Relaxed structures from a DFT study of SiBrCH3 adsorbed on Si-terminated TaSi2(10-12)

They can include metastable forms and reference structures, such as a clean host or a free molecule. Learned potentials proposed many of the starting structures, and made any amorphous part.

A slab (BrCH3Si61Ta27), relaxed in rev-vdW-DF2 with the first 45 atoms held:
93
Lattice="14.3049 0 0 -4.6427 10.6756 0 0 0 25" pbc="T T F"
Si 10.787 1.638 6
Si 6.519 2.264 6.038
Si -0.298 5.197 6
Si 9.74 5.822 6.038
Si 2.923 8.755 6
Si -1.344 9.381 6.038
Si 13.721 0.529 6.488
Si 2.636 4.087 6.488
Si 5.857 7.646 6.488
Ta 8.317 0.564 6.88
Si 4.068 1.101 6.86
Ta 11.538 4.123 6.88
Si 7.289 4.66 6.86
Ta 0.454 7.681 6.88
Si 10.509 8.218 6.86
Ta 0.257 3.004 7.31
Ta 3.478 6.563 7.31
Ta 6.698 10.121 7.31
Ta 1.67 0.107 7.74
Ta 4.891 3.665 7.74
Ta 8.112 7.224 7.74
Si 9.069 3.049 7.759
Si -2.015 6.607 7.759
Si 1.205 10.166 7.759
Si 12.182 1.921 8.132
Si 1.098 5.48 8.132
Si 4.319 9.038 8.132
Si 6.761 2.045 8.581
Si 2.493 2.671 8.62
Si 9.981 5.604 8.581
Si 5.714 6.229 8.62
Si -1.103 9.162 8.581
Si 8.935 9.788 8.62
Si 9.695 0.936 9.069
Si -1.389 4.494 9.069
Si 1.831 8.053 9.069
Si 0.042 1.508 9.442
Si 3.263 5.067 9.442
Si 6.483 8.625 9.442
Ta 4.291 0.971 9.461
Ta 7.512 4.53 9.461
Ta 10.733 8.088 9.461
Ta 10.536 3.411 9.891
Ta -0.548 6.97 9.891
Ta 2.672 10.528 9.891
Ta 11.957 0.507 10.303
Si 5.047 3.446 10.312
Ta 0.864 4.068 10.295
Si 8.263 7.005 10.321
Ta 4.085 7.633 10.304
Si -2.811 10.569 10.313
Si 8.178 2.325 10.695
Si 11.408 5.889 10.697
Si 0.309 9.438 10.698
Si 12.767 3.082 11.168
Si 5.922 6.013 11.24
Si 1.694 6.643 11.174
Si 4.909 10.206 11.176
Si 2.708 2.463 11.255
Si 9.162 9.561 11.3
Si 5.648 1.368 11.716
Si 8.864 4.913 11.712
Si -2.265 8.494 11.798
Ta 0.282 1.438 12.009
Ta 3.51 4.972 12.025
Ta 6.717 8.534 12.019
Si 10.394 1.919 12.2
Si -0.655 5.465 12.173
Si 2.541 9.04 12.208
Ta 3.334 0.236 12.389
Ta 6.547 3.792 12.39
Ta 9.764 7.299 12.439
Ta 7.91 0.922 12.841
Ta 11.135 4.461 12.832
Ta 0.043 8.029 12.84
Si 12.207 0.271 12.942
Si 1.136 3.823 12.939
Si 4.356 7.377 12.95
Si 4.14 2.668 13.25
Si 7.338 6.232 13.249
Si -3.714 9.961 13.322
Si 12.758 2.636 13.581
Si 8.876 3.31 13.623
Si 1.673 6.2 13.578
Si -2.175 6.78 13.62
Si 4.867 9.743 13.578
Si 1.007 10.428 13.609
Si 9.699 8.336 14.838
H 7.38 9.04 15.443
C 8.305 8.842 16.003
Br -2.898 7.964 16.363
H 8.581 9.737 16.58
H 8.126 8.015 16.707

A slab (BrCH3Si61Ta27), relaxed in rev-vdW-DF2 with the first 45 atoms held:
93
Lattice="14.3049 0 0 -4.6427 10.6756 0 0 0 25" pbc="T T F"
Si 10.787 1.638 6
Si 6.519 2.264 6.038
Si -0.298 5.197 6
Si 9.74 5.822 6.038
Si 2.923 8.755 6
Si -1.344 9.381 6.038
Si 13.721 0.529 6.488
Si 2.636 4.087 6.488
Si 5.857 7.646 6.488
Ta 8.317 0.564 6.88
Si 4.068 1.101 6.86
Ta 11.538 4.123 6.88
Si 7.289 4.66 6.86
Ta 0.454 7.681 6.88
Si 10.509 8.218 6.86
Ta 0.257 3.004 7.31
Ta 3.478 6.563 7.31
Ta 6.698 10.121 7.31
Ta 1.67 0.107 7.74
Ta 4.891 3.665 7.74
Ta 8.112 7.224 7.74
Si 9.069 3.049 7.759
Si -2.015 6.607 7.759
Si 1.205 10.166 7.759
Si 12.182 1.921 8.132
Si 1.098 5.48 8.132
Si 4.319 9.038 8.132
Si 6.761 2.045 8.581
Si 2.493 2.671 8.62
Si 9.981 5.604 8.581
Si 5.714 6.229 8.62
Si -1.103 9.162 8.581
Si 8.935 9.788 8.62
Si 9.695 0.936 9.069
Si -1.389 4.494 9.069
Si 1.831 8.053 9.069
Si 0.042 1.508 9.442
Si 3.263 5.067 9.442
Si 6.483 8.625 9.442
Ta 4.291 0.971 9.461
Ta 7.512 4.53 9.461
Ta 10.733 8.088 9.461
Ta 10.536 3.411 9.891
Ta -0.548 6.97 9.891
Ta 2.672 10.528 9.891
Ta 11.945 0.514 10.294
Si 5.049 3.448 10.312
Ta 0.862 4.071 10.299
Si 8.26 6.999 10.306
Ta 4.082 7.635 10.307
Si -2.824 10.574 10.31
Si 8.18 2.327 10.693
Si 11.405 5.887 10.695
Si 0.324 9.425 10.725
Si 2.695 2.454 11.231
Si 12.775 3.067 11.164
Si 1.687 6.65 11.185
Si 9.142 9.581 11.232
Si 4.914 10.197 11.169
Si 5.925 6.021 11.26
Si 5.677 1.361 11.697
Si 8.865 4.917 11.713
Si -2.218 8.509 11.724
Ta 0.29 1.411 12.024
Ta 3.504 4.975 12.029
Ta 6.738 8.528 12.022
Si 10.404 1.911 12.197
Si -0.641 5.449 12.196
Si 2.552 9.031 12.209
Ta 3.361 0.247 12.392
Ta 6.552 3.793 12.388
Ta 9.76 7.35 12.366
Ta 7.929 0.92 12.844
Ta 11.126 4.438 12.827
Si 12.217 0.253 12.941
Ta 0.041 8.035 12.917
Si 1.143 3.791 12.955
Si 4.362 7.383 12.95
Si 4.162 2.701 13.189
Si 7.377 6.232 13.247
Si -3.75 9.798 13.311
Si -2.25 6.754 13.498
Si 12.758 2.625 13.571
Si 8.871 3.307 13.617
Si 1.683 6.182 13.58
Si 4.909 9.758 13.573
Si 1.063 10.457 13.595
Si -1.974 10.467 14.799
Br -0.765 8.583 15.726
H 1.468 1.536 16.052
C 2.131 0.708 16.347
H 3.016 1.127 16.85
H 1.6 0.049 17.047

A slab (BrCH3Si61Ta27), relaxed in rev-vdW-DF2 with the first 45 atoms held:
93
Lattice="14.3049 0 0 -4.6427 10.6756 0 0 0 25" pbc="T T F"
Si 10.787 1.638 6
Si 6.519 2.264 6.038
Si -0.298 5.197 6
Si 9.74 5.822 6.038
Si 2.923 8.755 6
Si -1.344 9.381 6.038
Si 13.721 0.529 6.488
Si 2.636 4.087 6.488
Si 5.857 7.646 6.488
Ta 8.317 0.564 6.88
Si 4.068 1.101 6.86
Ta 11.538 4.123 6.88
Si 7.289 4.66 6.86
Ta 0.454 7.681 6.88
Si 10.509 8.218 6.86
Ta 0.257 3.004 7.31
Ta 3.478 6.563 7.31
Ta 6.698 10.121 7.31
Ta 1.67 0.107 7.74
Ta 4.891 3.665 7.74
Ta 8.112 7.224 7.74
Si 9.069 3.049 7.759
Si -2.015 6.607 7.759
Si 1.205 10.166 7.759
Si 12.182 1.921 8.132
Si 1.098 5.48 8.132
Si 4.319 9.038 8.132
Si 6.761 2.045 8.581
Si 2.493 2.671 8.62
Si 9.981 5.604 8.581
Si 5.714 6.229 8.62
Si -1.103 9.162 8.581
Si 8.935 9.788 8.62
Si 9.695 0.936 9.069
Si -1.389 4.494 9.069
Si 1.831 8.053 9.069
Si 0.042 1.508 9.442
Si 3.263 5.067 9.442
Si 6.483 8.625 9.442
Ta 4.291 0.971 9.461
Ta 7.512 4.53 9.461
Ta 10.733 8.088 9.461
Ta 10.536 3.411 9.891
Ta -0.548 6.97 9.891
Ta 2.672 10.528 9.891
Ta 11.945 0.514 10.298
Si 5.044 3.443 10.311
Ta 0.865 4.076 10.301
Si 8.269 7.002 10.312
Ta 4.084 7.63 10.303
Si -2.821 10.557 10.313
Si 8.182 2.33 10.691
Si 11.396 5.883 10.698
Si 0.317 9.444 10.7
Si 12.777 3.083 11.169
Si 5.931 6.011 11.237
Si 1.693 6.644 11.179
Si 4.916 10.23 11.235
Si 2.696 2.458 11.255
Si 9.147 9.58 11.261
Si 5.642 1.37 11.714
Si 8.874 4.928 11.703
Si -2.215 8.478 11.717
Ta 0.282 1.411 12.026
Ta 3.504 4.962 12.024
Ta 6.738 8.521 12.017
Si 10.398 1.931 12.209
Si -0.684 5.485 12.207
Si 2.559 9.041 12.215
Ta 3.32 0.234 12.386
Ta 6.548 3.795 12.38
Ta 9.766 7.352 12.387
Ta 11.131 4.477 12.847
Ta 0.053 8.032 12.842
Si 12.213 0.266 12.934
Ta 7.91 0.952 12.873
Si 1.123 3.817 12.943
Si 4.364 7.309 12.934
Si 4.146 2.662 13.241
Si 7.361 6.228 13.235
Si -3.71 9.781 13.247
Si 12.774 2.661 13.572
Si 8.86 3.334 13.632
Si 1.647 6.178 13.579
Si -2.22 6.873 13.623
Si 4.9 9.554 13.62
Si 0.99 10.428 13.587
Si 8.73 0.377 15.27
H 2.496 9.402 16.207
Br 10.522 1.335 16.31
C 3.188 10.135 16.648
H 7.246 0.179 17.242
H 3.896 9.621 17.313

A slab (BrCH3Si61Ta27), relaxed in rev-vdW-DF2 with the first 45 atoms held:
93
Lattice="14.3049 0 0 -4.6427 10.6756 0 0 0 25" pbc="T T F"
Si 10.787 1.638 6
Si 6.519 2.264 6.038
Si -0.298 5.197 6
Si 9.74 5.822 6.038
Si 2.923 8.755 6
Si -1.344 9.381 6.038
Si 13.721 0.529 6.488
Si 2.636 4.087 6.488
Si 5.857 7.646 6.488
Ta 8.317 0.564 6.88
Si 4.068 1.101 6.86
Ta 11.538 4.123 6.88
Si 7.289 4.66 6.86
Ta 0.454 7.681 6.88
Si 10.509 8.218 6.86
Ta 0.257 3.004 7.31
Ta 3.478 6.563 7.31
Ta 6.698 10.121 7.31
Ta 1.67 0.107 7.74
Ta 4.891 3.665 7.74
Ta 8.112 7.224 7.74
Si 9.069 3.049 7.759
Si -2.015 6.607 7.759
Si 1.205 10.166 7.759
Si 12.182 1.921 8.132
Si 1.098 5.48 8.132
Si 4.319 9.038 8.132
Si 6.761 2.045 8.581
Si 2.493 2.671 8.62
Si 9.981 5.604 8.581
Si 5.714 6.229 8.62
Si -1.103 9.162 8.581
Si 8.935 9.788 8.62
Si 9.695 0.936 9.069
Si -1.389 4.494 9.069
Si 1.831 8.053 9.069
Si 0.042 1.508 9.442
Si 3.263 5.067 9.442
Si 6.483 8.625 9.442
Ta 4.291 0.971 9.461
Ta 7.512 4.53 9.461
Ta 10.733 8.088 9.461
Ta 10.536 3.411 9.891
Ta -0.548 6.97 9.891
Ta 2.672 10.528 9.891
Ta 11.949 0.502 10.29
Si 5.041 3.438 10.303
Ta 0.86 4.074 10.299
Si 8.275 7.017 10.306
Ta 4.092 7.632 10.306
Si -2.816 10.559 10.31
Si 8.174 2.317 10.69
Si 11.402 5.88 10.692
Si 0.316 9.444 10.694
Si 2.688 2.45 11.233
Si 12.781 3.076 11.17
Si 1.693 6.641 11.172
Si 4.905 10.194 11.169
Si 5.914 6.017 11.296
Si 9.151 9.58 11.253
Si 5.645 1.358 11.714
Si 8.857 4.916 11.737
Si -2.204 8.484 11.712
Ta 0.287 1.405 12.028
Ta 3.506 4.964 12.02
Ta 6.73 8.554 12.009
Si 10.431 1.914 12.2
Si -0.679 5.477 12.201
Si 2.524 9.036 12.209
Ta 3.329 0.228 12.38
Ta 6.528 3.772 12.373
Ta 9.789 7.349 12.367
Ta 7.914 0.91 12.822
Ta 11.142 4.477 12.828
Ta 0.053 8.03 12.834
Si 12.22 0.256 12.934
Si 1.131 3.821 12.942
Si 4.323 7.389 12.955
Si 4.094 2.667 13.221
Si 7.454 6.365 13.243
Si -3.71 9.784 13.243
Si 12.765 2.646 13.568
Si 8.833 3.278 13.639
Si 1.662 6.186 13.577
Si -2.208 6.86 13.607
Si 4.901 9.77 13.578
Si 1.014 10.436 13.629
Si 7.878 4.95 15.064
Br 5.958 4.116 15.999
H 9.785 6.091 16.159
C 8.857 5.626 16.519
H 8.256 6.375 17.055
H 9.105 4.806 17.21

A slab (BrCH3Si61Ta27), relaxed in rev-vdW-DF2 with the first 45 atoms held:
93
Lattice="14.3049 0 0 -4.6427 10.6756 0 0 0 25" pbc="T T F"
Si 10.787 1.638 6
Si 6.519 2.264 6.038
Si -0.298 5.197 6
Si 9.74 5.822 6.038
Si 2.923 8.755 6
Si -1.344 9.381 6.038
Si 13.721 0.529 6.488
Si 2.636 4.087 6.488
Si 5.857 7.646 6.488
Ta 8.317 0.564 6.88
Si 4.068 1.101 6.86
Ta 11.538 4.123 6.88
Si 7.289 4.66 6.86
Ta 0.454 7.681 6.88
Si 10.509 8.218 6.86
Ta 0.257 3.004 7.31
Ta 3.478 6.563 7.31
Ta 6.698 10.121 7.31
Ta 1.67 0.107 7.74
Ta 4.891 3.665 7.74
Ta 8.112 7.224 7.74
Si 9.069 3.049 7.759
Si -2.015 6.607 7.759
Si 1.205 10.166 7.759
Si 12.182 1.921 8.132
Si 1.098 5.48 8.132
Si 4.319 9.038 8.132
Si 6.761 2.045 8.581
Si 2.493 2.671 8.62
Si 9.981 5.604 8.581
Si 5.714 6.229 8.62
Si -1.103 9.162 8.581
Si 8.935 9.788 8.62
Si 9.695 0.936 9.069
Si -1.389 4.494 9.069
Si 1.831 8.053 9.069
Si 0.042 1.508 9.442
Si 3.263 5.067 9.442
Si 6.483 8.625 9.442
Ta 4.291 0.971 9.461
Ta 7.512 4.53 9.461
Ta 10.733 8.088 9.461
Ta 10.536 3.411 9.891
Ta -0.548 6.97 9.891
Ta 2.672 10.528 9.891
Ta 11.948 0.516 10.303
Si 5.046 3.443 10.309
Ta 0.865 4.068 10.304
Si 8.254 6.998 10.309
Ta 4.083 7.633 10.295
Si -2.814 10.561 10.31
Si 8.174 2.332 10.697
Si 11.397 5.864 10.734
Si 0.314 9.451 10.69
Si 12.772 3.09 11.184
Si 5.921 6.021 11.241
Si 1.699 6.635 11.164
Si 9.147 9.572 11.222
Si 4.914 10.196 11.168
Si 2.708 2.46 11.255
Si 5.644 1.367 11.718
Si 8.876 4.936 11.718
Si -2.214 8.475 11.724
Ta 0.29 1.414 12.02
Ta 3.514 4.966 12.022
Ta 6.724 8.524 12.015
Si 10.431 1.891 12.193
Si -0.661 5.465 12.213
Si 2.551 9.033 12.196
Ta 3.325 0.233 12.393
Ta 6.54 3.801 12.392
Ta 9.751 7.374 12.434
Ta 7.907 0.888 12.827
Ta 0.082 8.046 12.819
Si 1.152 3.82 12.95
Ta 11.136 4.456 12.918
Si 4.361 7.365 12.939
Si 12.237 0.218 12.951
Si -3.73 9.831 13.209
Si 4.135 2.669 13.255
Si 7.349 6.243 13.258
Si 8.835 3.221 13.512
Si 12.781 2.6 13.568
Si 1.693 6.207 13.565
Si -2.105 6.906 13.628
Si 4.873 9.729 13.569
Si 1.013 10.422 13.611
Si 10.18 7.152 14.91
Br 10.585 4.893 15.711
H 9.816 9.113 16.385
C 9.99 8.042 16.557
H 9.121 7.621 17.087
H -3.424 7.91 17.186
